Relaxed structures from a DFT study of the aqueous cleavage of the Si-Ge bond of SiF3-GeH3 (a cluster model of SiGe) by water; 3 further explicit waters

They can include metastable forms and fragments. Learned potentials proposed many of the starting structures.

The reactants' complex (3 F, 1 Ge, 11 H, 4 O and 1 Si atoms, singlet), relaxed in B3LYP-D4 in a continuum of water:
20
pbc="F F F"
F -2.445 -0.294 -1.26
Si -1.659 1.039 -0.824
F -2.891 2.094 -0.733
F -1.269 0.904 0.73
Ge -0.05 1.955 -2.307
O 0.837 -0.954 2.915
O 0.211 -0.785 -0.793
O 2.221 0.082 0.786
O -0.747 -2.426 1.202
H -0.582 3.289 -2.856
H 0.178 0.958 -3.451
H 1.248 2.182 -1.52
H 1.019 -0.457 -0.314
H 1.34 -1.555 3.485
H 1.796 -0.236 1.622
H 0.523 -1.155 -1.632
H 2.207 1.049 0.845
H -1.694 -2.25 1.306
H 0.233 -1.537 2.391
H -0.476 -1.904 0.409

The products' complex (3 F, 1 Ge, 11 H, 4 O and 1 Si atoms, singlet), relaxed in B3LYP-D4 in a continuum of water:
20
pbc="F F F"
F -2.691 1.218 0.888
Si -1.039 1.633 0.834
F -1.298 2.815 1.937
F 0.624 2.021 0.835
Ge -0.683 -1.843 -1.642
O -0.632 0.102 1.426
O 1.577 -1.099 1.282
O 2.66 0.584 -0.234
O -1.107 2.012 -0.781
H -0.274 -2.792 -0.501
H -0.858 -2.657 -2.937
H 0.413 -0.785 -1.845
H 2.109 -0.489 0.613
H 2.514 0.363 -1.169
H 0.646 -0.632 1.372
H 1.428 -1.96 0.849
H 1.991 1.272 -0.023
H -1.386 -0.493 1.559
H -1.981 1.886 -1.178
H -2.012 -1.156 -1.287

An intermediate (3 F, 1 Ge, 11 H, 4 O and 1 Si atoms, singlet), relaxed in B3LYP-D4 in a continuum of water:
20
pbc="F F F"
F -1.955 1.735 2.412
Si -1.112 1.189 1.109
F -1.531 2.619 0.25
F -0.681 -0.219 2.033
Ge -2.122 -0.147 -0.598
O 1.058 -2.161 1.336
O 1.457 -0.389 -2.374
O 0.532 1.6 1.061
O 2.141 -0.202 0.099
H -1.512 0.202 -1.98
H -1.947 -1.67 -0.404
H -3.638 0.13 -0.725
H 1.876 0.274 -2.946
H 0.311 -1.606 1.652
H 1.572 0.546 0.49
H 0.503 -0.209 -2.435
H 0.705 2.449 0.623
H 1.787 -1.06 0.547
H 0.658 -2.818 0.745
H 1.897 -0.261 -0.895

An intermediate (3 F, 1 Ge, 11 H, 4 O and 1 Si atoms, singlet), relaxed in B3LYP-D4 in a continuum of water:
20
pbc="F F F"
F -1.455 -2.098 -0.222
Si -0.085 -1.377 0.471
F -0.237 -2.317 1.807
F 1.206 -0.526 1.234
Ge 1.36 -1.954 -1.34
O -0.097 2.406 0.954
O 2.483 1.773 0.408
O -0.987 0.102 0.54
O -3.373 0.33 -0.37
H 0.712 -2.891 -2.38
H 1.8 -0.668 -2.077
H 2.647 -2.634 -0.824
H 0.874 2.338 0.753
H -0.155 2.676 1.884
H 2.687 1.776 -0.54
H 2.227 0.851 0.609
H -0.596 1.054 0.763
H -1.935 0.171 0.156
H -3.533 -0.242 -1.138
H -3.545 1.232 -0.689
